Relaxed point defects in Tl2ZrS3 (P21/m)

Each is one defect in a periodic cell, named by the atoms that it adds and removes. Nearby atoms may have rearranged, and its site needn't be the most stable one. Unless it was free, the lattice is the bulk crystal's, which may come from another functional.

Tl in place of one S atom (S23Tl17Zr8, charge +2, atomic moments summing to 0.5 μB), loosely relaxed in r2SCAN+rVV10:
48
Lattice="7.8971 -7.5402 0.0081 -7.8971 -7.5402 -0.0081 -6.5731 0 -10.1954" pbc="T T T"
S -9.086 -10.398 -10.067
S -9.09 -6.578 -10.087
S -9.151 -2.794 -9.981
S -0.929 -6.632 -9.888
Tl -6.288 -10.355 -8.646
Zr -10.051 -8.499 -8.558
Tl -6.282 -6.558 -8.588
Tl -6.346 -2.83 -8.566
Tl -6.139 -14.195 -8.509
Zr -10.08 -4.717 -8.523
Zr -2.192 -8.497 -8.411
Zr -2.127 -4.68 -8.44
S -11.235 -6.634 -7.282
S -3.358 -2.818 -7.26
S -3.437 -10.389 -7.242
S -3.361 -6.563 -7.195
S -8.051 -8.475 -7.144
S -8.096 -4.702 -7.084
S -0.103 -4.689 -7.065
S -0.197 -8.503 -6.985
Tl -4.978 -12.307 -5.342
Tl -5.357 -8.537 -5.185
Tl 2.73 -8.46 -5.196
Tl -5.375 -4.65 -5.16
Tl -9.152 -6.634 -5.09
Tl -1.363 -6.532 -5.12
Tl -1.233 -2.809 -5.1
Tl -1.3 -10.391 -5.018
S -6.381 -10.703 -3.241
S -6.473 -6.63 -3.188
S 1.423 -10.159 -3.145
S -3.144 -12.314 -2.956
S -3.283 -8.499 -2.997
S -3.323 -4.677 -2.971
S 4.686 -8.505 -2.944
Tl 1.229 -6.299 -2.898
Tl -0.23 -12.206 -1.694
Zr -4.434 -10.439 -1.739
Zr 3.382 -10.316 -1.682
Zr -4.496 -6.607 -1.719
Tl -0.192 -1.08 -1.746
Tl -0.699 -8.533 -1.515
Tl -0.837 -4.484 -1.468
Zr 3.973 -6.638 -1.422
S 2.427 -12.258 -0.18
S -5.442 -8.535 -0.227
S 2.505 -8.356 -0.181
S 2.557 -4.846 -0.237

Tl in place of one S atom (S23Tl17Zr8, charge -2, atomic moments summing to 0.5 μB), loosely relaxed in r2SCAN+rVV10:
48
Lattice="7.8971 -7.5402 0.0081 -7.8971 -7.5402 -0.0081 -6.5731 0 -10.1954" pbc="T T T"
S -9.019 -10.428 -10.05
S -1.222 -6.611 -10.066
S -9.003 -2.776 -10.052
S -9.095 -6.607 -9.947
Tl -6.256 -14.094 -8.665
Tl -6.298 -6.572 -8.586
Zr -10.06 -4.613 -8.565
Tl -6.241 -10.458 -8.545
Zr -10.01 -8.59 -8.53
Zr -2.163 -8.488 -8.549
Zr -2.165 -4.723 -8.536
Tl -6.242 -2.723 -8.503
S -3.389 -6.611 -7.258
S -3.385 -10.285 -7.232
S -3.365 -2.92 -7.211
S -7.937 -8.522 -7.103
S -0.164 -8.413 -7.068
S -0.164 -4.749 -7.056
S -7.981 -4.643 -7.112
Tl -3.677 -14.143 -6.997
Tl -5.253 -12.139 -5.234
Tl 2.653 -8.596 -5.217
Tl -9.101 -6.56 -5.201
Tl -1.275 -10.374 -5.119
Tl -5.283 -8.511 -5.117
Tl -1.33 -6.587 -5.096
Tl -5.304 -4.752 -5.114
Tl -1.287 -2.783 -5.094
S 1.499 -6.624 -3.24
S 1.475 -10.395 -3.108
S -6.375 -6.641 -3.069
S -6.469 -10.365 -3.042
S -3.251 -12.241 -2.943
S -3.205 -8.515 -2.922
S 4.666 -8.507 -2.941
S -3.201 -4.722 -2.918
Tl -0.3 -12.311 -1.659
Tl -0.241 -8.484 -1.679
Zr -4.372 -6.626 -1.656
Zr 3.467 -6.611 -1.726
Tl -0.248 -4.773 -1.653
Zr -4.435 -10.383 -1.649
Zr 3.499 -10.381 -1.626
Tl -0.314 -0.889 -1.575
S 2.498 -12.249 -0.171
S 2.439 -8.482 -0.173
S 2.448 -4.731 -0.17
S -5.374 -8.499 -0.139
